Relaxed point defects in CsTl2NbS4 (I-42m)

Each is one defect in a periodic cell, named by the atoms that it adds and removes. Nearby atoms may have rearranged, and its site needn't be the most stable one. Unless it was free, the lattice is the bulk crystal's, which may come from another functional.

One Tl vacancy (Cs6Nb6S24Tl11, charge -1), relaxed in r2SCAN+rVV10:
47
Lattice="-7.6748 0 8.2903 -7.6748 0 -8.2903 -3.8374 -11.5122 -4.1451" pbc="T T T"
S -9.959 -10.303 -9.473
Tl -11.41 -7.684 -8.477
Cs -7.691 -7.808 -8.279
Tl -7.683 -3.637 -8.243
S -12.785 -10.105 -7.099
S -10.124 -5.137 -7.028
S -9.023 -1.239 -5.566
S -6.34 -6.423 -5.506
S -9.073 -9.02 -5.362
S -14.049 -6.2 -5.329
Tl -7.711 -3.903 -4.513
Tl -7.583 -11.48 -4.282
Cs -11.503 -11.439 -4.169
Tl -11.503 -7.543 -4.198
Nb -7.649 -0.046 -4.172
Nb -15.344 -7.678 -4.135
Nb -7.668 -7.675 -4.135
Cs -11.524 -3.693 -4.148
Tl -15.379 -11.47 -3.973
S -13.902 -8.979 -2.899
S -9.004 -6.224 -2.949
S -6.473 -1.539 -2.891
S -6.431 -9.048 -2.791
S -16.704 -6.444 -2.776
S -2.532 -2.562 -1.423
S -12.931 -5.103 -1.263
S -10.196 -10.13 -1.241
S -10.226 -2.377 -1.222
S -5.268 -5.2 -1.139
Tl -7.662 -11.369 0.007
Tl -11.634 -7.69 0.016
Cs -7.682 -7.555 0.008
Nb -11.521 -3.813 0.008
Nb -3.833 -3.82 -0.014
Tl -7.688 -3.678 0.05
S -13.034 -10.281 1.12
S -10.113 -5.228 1.126
S -5.102 -2.363 1.218
S -12.797 -2.54 1.424
S -8.864 -9.09 2.814
S -8.843 -1.555 2.858
Cs -11.507 -10.898 4.121
Cs -11.515 -4.473 4.14
Tl -11.5 -0.52 4.131
Nb -7.672 -0.048 4.13
Tl -7.665 -3.893 4.578
S -6.309 -1.226 5.547

One interstitial Tl atom (Cs6Nb6S24Tl13, charge +1), relaxed in r2SCAN+rVV10:
49
Lattice="-7.6748 0 8.2903 -7.6748 0 -8.2903 -3.8374 -11.5122 -4.1451" pbc="T T T"
S -9.971 -10.287 -9.545
Tl -11.469 -7.638 -8.388
Cs -7.669 -7.653 -8.233
S -12.891 -10.185 -7.312
S -10.179 -5.205 -7.021
S -8.839 -1.531 -5.551
S -13.977 -6.338 -5.463
S -9.063 -9.022 -5.428
S -6.243 -6.458 -5.321
Cs -11.677 -11.417 -4.235
Tl -7.621 -3.987 -4.152
Nb -7.618 -0.107 -4.237
Nb -7.655 -7.782 -4.107
Nb -15.289 -7.601 -4.075
Tl -11.449 -7.574 -4.146
Cs -3.891 -3.9 -4.112
Cs -11.472 -3.768 -4.12
Tl -3.776 -7.725 -3.888
Tl -3.847 -0.02 -3.681
Tl -15.383 -11.47 -3.011
S -6.355 -9.239 -2.869
S -8.969 -6.389 -2.852
S -13.862 -8.837 -2.777
S -16.617 -6.193 -2.842
S -6.418 -1.431 -2.812
Tl -11.583 -0.068 -2.104
S -10.328 -10.08 -1.381
S -12.815 -5.207 -1.294
S -2.505 -2.556 -1.305
Tl -7.59 -11.496 -1.162
S -5.252 -5.21 -1.198
S -10.119 -2.504 -1.117
Tl -3.898 -0.075 -0.343
Nb -11.593 -11.48 -0.088
Tl -15.391 -3.912 -0.119
Cs -15.25 -0.102 -0.089
Tl -11.56 -7.654 -0.006
Nb -3.861 -3.849 0.017
Cs -7.752 -7.77 0.055
Nb -11.538 -3.883 0.057
Tl -7.712 -3.855 0.116
S -5.165 -2.394 1.243
S -12.794 -10.136 1.318
S -10.195 -5.247 1.319
S -12.987 -2.639 1.328
S -9.265 -1.234 2.861
S -9.041 -9.019 3.1
Tl -7.785 -3.865 3.827
S -6.409 -1.46 5.169
